Relaxed surfaces of BaI2 (Pa-3)

Miller indices refer to the conventional cell with roughly a = 8.5 Å. A slab's termination, or an adsorbate's site, needn't be the most stable one. Unless it was free, the lattice is the bulk crystal's, which may come from another functional.

A (111) slab (12 Ba and 24 I atoms), relaxed in r2SCAN with the first 12 atoms held:
36
Lattice="12.0238 0 0 6.0119 10.4129 0 0 0 28.9585" pbc="T T F"
I 13.11 2.844 12.809
I 7.932 8.05 12.809
I 15.03 9.932 12.809
I 12.024 6.942 14.376
Ba 0 0 14.479
Ba 6.012 0 14.479
Ba 3.006 5.206 14.479
Ba 9.018 5.206 14.479
I 6.012 3.471 14.582
I 3.006 0.481 16.15
I 10.104 2.363 16.15
I 4.926 7.569 16.15
I 8.27 1.514 7.932
I 3.188 2.494 7.932
I 6.578 6.405 7.932
I 12.024 6.942 8.5
Ba 6.012 3.471 9.579
Ba 12.458 3.558 9.55
Ba 8.876 8.258 9.55
Ba 14.737 9.01 9.55
I 0 0 9.684
I 5.313 0.134 11.019
I 9.251 4.535 11.019
I 3.471 5.744 11.019
I 14.565 4.668 17.939
I 8.784 5.878 17.939
I 12.722 10.279 17.939
I 0 0 19.275
Ba 3.298 1.403 19.408
Ba 9.159 2.155 19.408
Ba 5.578 6.855 19.408
Ba 12.024 6.942 19.38
I 6.012 3.471 20.458
I 11.458 4.008 21.027
I 14.848 7.919 21.027
I 9.765 8.899 21.027

A (221) slab (16 Ba and 32 I atoms), relaxed in r2SCAN with the first 17 atoms held:
48
Lattice="12.0238 0 0 6.0119 18.0357 0 0 0 28.1601" pbc="T T F"
I 1.92 1.28 12.151
I 6.012 7.376 12.27
I 4.926 11.746 12.663
Ba 6.012 4.008 13.116
Ba 12.024 4.008 13.116
I 13.11 14.306 13.568
I 6.012 0.64 13.961
I 10.104 6.736 14.08
I 9.018 11.106 14.473
Ba 9.018 17.034 14.533
Ba 15.03 17.034 14.533
I 3.006 4.926 14.592
I 13.944 9.296 14.985
I 6.012 15.392 15.104
I 10.938 1.726 15.497
Ba 6.012 12.024 15.95
Ba 12.024 12.024 15.95
I 7.302 15.521 7.481
I 12.075 16.719 8.071
I 11.741 1.573 8.392
I 15.199 12.039 8.991
Ba 2.818 0.008 9.108
Ba 8.509 0.945 9.14
I 7.829 10.809 9.213
I 5.417 2.526 9.83
Ba 6.158 13.624 9.997
Ba 12.725 14.106 10.239
I 12.638 6.669 10.872
I 15.617 16.238 10.947
I 11.908 10.955 11.353
I 9.269 15.261 11.378
Ba 14.895 9.214 11.59
Ba 9.141 8.991 11.694
I 9.06 2.867 11.882
I 7.371 4.3 16.232
I 9.895 14.571 16.798
Ba 9.024 7.189 17.259
I 5.889 8.759 17.302
I 15.078 12.894 17.339
Ba 2.526 7.031 17.43
I 2.577 0.869 17.626
I 14.33 17.659 17.9
I 11.712 5.072 18.049
Ba 5.816 2.139 18.34
I 11.525 9.314 18.268
Ba 11.027 1.763 18.758
I 4.159 4.881 19.453
I 8.413 3.083 20.405

A (100) slab (8 Ba and 16 I atoms), relaxed in r2SCAN with the first 12 atoms held:
24
Lattice="8.5021 0 0 0 8.5021 0 0 0 31.2682" pbc="T T F"
I 2.894 1.358 12.151
I 1.358 5.609 12.151
Ba 0 0 13.509
Ba 4.251 4.251 13.509
I 7.145 2.894 14.866
I 5.609 7.145 14.866
I 2.894 2.894 16.402
I 1.358 7.145 16.402
Ba 4.251 0 17.76
Ba 0 4.251 17.76
I 7.145 1.358 19.117
I 5.609 5.609 19.117
I 2.915 1.805 7.835
I 1.336 6.056 7.835
Ba 0.519 3.35 9.594
Ba 3.732 7.601 9.594
I 7.02 0.618 10.501
I 5.733 4.869 10.501
I 2.769 0.618 20.767
I 1.482 4.869 20.767
Ba 4.77 3.35 21.674
Ba 7.983 7.601 21.674
I 7.166 1.805 23.434
I 5.587 6.056 23.434

A (110) slab (8 Ba and 16 I atoms), relaxed in r2SCAN with the first 10 atoms held:
24
Lattice="8.5021 0 0 0 12.0238 0 0 0 26.9901" pbc="T T F"
Ba 4.251 3.006 11.992
I 7.145 7.098 11.992
Ba 4.251 9.018 11.992
I 1.358 10.938 11.992
I 2.894 6.012 13.078
I 7.145 3.006 13.912
Ba 0 0 14.998
I 2.894 1.92 14.998
Ba 0 6.012 14.998
I 5.609 10.104 14.998
I 8.046 9.393 8.075
I 3.596 7.488 9.055
I 2.198 3.053 9.247
Ba 8.355 0.508 9.32
I 6.606 3.596 9.298
Ba 0.47 6.27 9.271
I 5.532 11.995 11.068
I 1.281 9.046 15.922
Ba 4.721 2.748 17.719
I 2.355 5.422 17.692
I 6.449 5.965 17.743
Ba 4.104 8.509 17.671
I 7.848 1.53 17.935
I 3.795 11.649 18.915
